Relaxed structures: Rb4CdP2

In Rb4CdP2, every Cd atom was replaced by Mg or Sn. Each began in the structure of Rb4CdP2, and the atoms and the lattice relaxed within its symmetry.

Rb4CdP2 (R-3m), relaxed in r2SCAN-L (VASP):
{"group": "R-3m", "cell": {"a": 5.913, "c": 27.691}, "sites": [["Cd", "3a", 0, 0, 0], ["P", "6c", 0, 0, 0.0872], ["Rb", "6c", 0, 0, 0.2082], ["Rb", "6c", 0, 0, 0.3901]]}

Rb4CdP2 (R-3m), relaxed in r2SCAN+SOC (our DFT code):
{"group": "R-3m", "cell": {"a": 5.957, "c": 27.741}, "sites": [["Cd", "3a", 0, 0, 0], ["P", "6c", 0, 0, 0.0864], ["Rb", "6c", 0, 0, 0.2082], ["Rb", "6c", 0, 0, 0.3891]]}

Rb4CdP2 (R-3m), relaxed in HSEsol (our DFT code):
{"group": "R-3m", "cell": {"a": 5.891, "c": 27.455}, "sites": [["Cd", "3a", 0, 0, 0], ["P", "6c", 0, 0, 0.0867], ["Rb", "6c", 0, 0, 0.2081], ["Rb", "6c", 0, 0, 0.3907]]}

Rb4CdP2 (R-3m), relaxed in optB88-vdW (SIESTA):
{"group": "R-3m", "cell": {"a": 5.889, "c": 27.679}, "sites": [["Cd", "3a", 0, 0, 0], ["P", "6c", 0, 0, 0.088], ["Rb", "6c", 0, 0, 0.2086], ["Rb", "6c", 0, 0, 0.3888]]}

Rb4MgP2 (R-3m), relaxed in r2SCAN-L (VASP):
{"group": "R-3m", "cell": {"a": 5.953, "c": 27.506}, "sites": [["Mg", "3a", 0, 0, 0], ["P", "6c", 0, 0, 0.0863], ["Rb", "6c", 0, 0, 0.2092], ["Rb", "6c", 0, 0, 0.3948]]}

Rb4MgP2 (R-3m), relaxed in r2SCAN+SOC (our DFT code):
{"group": "R-3m", "cell": {"a": 6.004, "c": 27.704}, "sites": [["Mg", "3a", 0, 0, 0], ["P", "6c", 0, 0, 0.086], ["Rb", "6c", 0, 0, 0.2091], ["Rb", "6c", 0, 0, 0.3952]]}

Rb4MgP2 (R-3m), relaxed in HSEsol (our DFT code):
{"group": "R-3m", "cell": {"a": 5.919, "c": 27.5}, "sites": [["Mg", "3a", 0, 0, 0], ["P", "6c", 0, 0, 0.0863], ["Rb", "6c", 0, 0, 0.2086], ["Rb", "6c", 0, 0, 0.3955]]}

Rb4MgP2 (R-3m), relaxed in HSE06 (our DFT code):
{"group": "R-3m", "cell": {"a": 6.001, "c": 27.782}, "sites": [["Mg", "3a", 0, 0, 0], ["P", "6c", 0, 0, 0.0857], ["Rb", "6c", 0, 0, 0.2085], ["Rb", "6c", 0, 0, 0.3945]]}

Rb4SnP2 (R-3m), unstable to distortion according to a learned potential, relaxed in PBEsol (our DFT code):
{"group": "R-3m", "cell": {"a": 5.941, "c": 27.78}, "sites": [["P", "6c", 0, 0, 0.0895], ["Rb", "6c", 0, 0, 0.2126], ["Rb", "6c", 0, 0, 0.3938], ["Sn", "3a", 0, 0, 0]]}

Rb4SnP2 (R-3m), unstable to distortion according to a learned potential, relaxed in r2SCAN-L (VASP):
{"group": "R-3m", "cell": {"a": 5.978, "c": 27.722}, "sites": [["P", "6c", 0, 0, 0.0905], ["Rb", "6c", 0, 0, 0.2138], ["Rb", "6c", 0, 0, 0.3949], ["Sn", "3a", 0, 0, 0]]}

Rb4SnP2 (R-3m), unstable to distortion according to a learned potential, relaxed in r2SCAN+SOC (our DFT code):
{"group": "R-3m", "cell": {"a": 6.037, "c": 27.526}, "sites": [["P", "6c", 0, 0, 0.0903], ["Rb", "6c", 0, 0, 0.2149], ["Rb", "6c", 0, 0, 0.3951], ["Sn", "3a", 0, 0, 0]]}

Rb4SnP2 (R-3m), unstable to distortion according to a learned potential, relaxed in HSEsol (our DFT code):
{"group": "R-3m", "cell": {"a": 5.982, "c": 26.776}, "sites": [["P", "6c", 0, 0, 0.0911], ["Rb", "6c", 0, 0, 0.2162], ["Rb", "6c", 0, 0, 0.3978], ["Sn", "3a", 0, 0, 0]]}

Rb4SnP2 (R-3m), unstable to distortion according to a learned potential, relaxed in HSE06 (our DFT code):
{"group": "R-3m", "cell": {"a": 6.066, "c": 27.595}, "sites": [["P", "6c", 0, 0, 0.0891], ["Rb", "6c", 0, 0, 0.2143], ["Rb", "6c", 0, 0, 0.3955], ["Sn", "3a", 0, 0, 0]]}

Rb4SnP2 (R-3m), unstable to distortion according to a learned potential, relaxed in optB88-vdW (SIESTA):
{"group": "R-3m", "cell": {"a": 5.959, "c": 27.976}, "sites": [["P", "6c", 0, 0, 0.0928], ["Rb", "6c", 0, 0, 0.214], ["Rb", "6c", 0, 0, 0.3951], ["Sn", "3a", 0, 0, 0]]}

Rb4MgP2 (R-3m), held on the lattice of Rb4CdP2, relaxed in r2SCAN (our DFT code):
{"group": "R-3m", "cell": {"a": 5.957, "c": 27.749}, "sites": [["Mg", "3a", 0, 0, 0], ["P", "6c", 0, 0, 0.0858], ["Rb", "6c", 0, 0, 0.2088], ["Rb", "6c", 0, 0, 0.3945]]}

Rb4MgP2 (R-3m), held on the lattice of Rb4CdP2, relaxed in PBEsol (our DFT code):
{"group": "R-3m", "cell": {"a": 5.879, "c": 27.449}, "sites": [["Mg", "3a", 0, 0, 0], ["P", "6c", 0, 0, 0.0868], ["Rb", "6c", 0, 0, 0.2088], ["Rb", "6c", 0, 0, 0.3942]]}

Rb4MgP2 (R-3m), held on the lattice of Rb4CdP2, relaxed in r2SCAN-L (VASP):
{"group": "R-3m", "cell": {"a": 5.913, "c": 27.684}, "sites": [["Mg", "3a", 0, 0, 0], ["P", "6c", 0, 0, 0.0858], ["Rb", "6c", 0, 0, 0.2087], ["Rb", "6c", 0, 0, 0.3938]]}

Rb4MgP2 (R-3m), held on the lattice of Rb4CdP2, relaxed in r2SCAN+SOC (our DFT code):
{"group": "R-3m", "cell": {"a": 5.957, "c": 27.74}, "sites": [["Mg", "3a", 0, 0, 0], ["P", "6c", 0, 0, 0.0858], ["Rb", "6c", 0, 0, 0.2088], ["Rb", "6c", 0, 0, 0.3946]]}

Rb4MgP2 (R-3m), held on the lattice of Rb4CdP2, relaxed in HSEsol (our DFT code):
{"group": "R-3m", "cell": {"a": 5.891, "c": 27.457}, "sites": [["Mg", "3a", 0, 0, 0], ["P", "6c", 0, 0, 0.0863], ["Rb", "6c", 0, 0, 0.2086], ["Rb", "6c", 0, 0, 0.3953]]}

Rb4MgP2 (R-3m), held on the lattice of Rb4CdP2, relaxed in HSE06 (our DFT code):
{"group": "R-3m", "cell": {"a": 5.978, "c": 27.81}, "sites": [["Mg", "3a", 0, 0, 0], ["P", "6c", 0, 0, 0.0856], ["Rb", "6c", 0, 0, 0.2084], ["Rb", "6c", 0, 0, 0.3942]]}
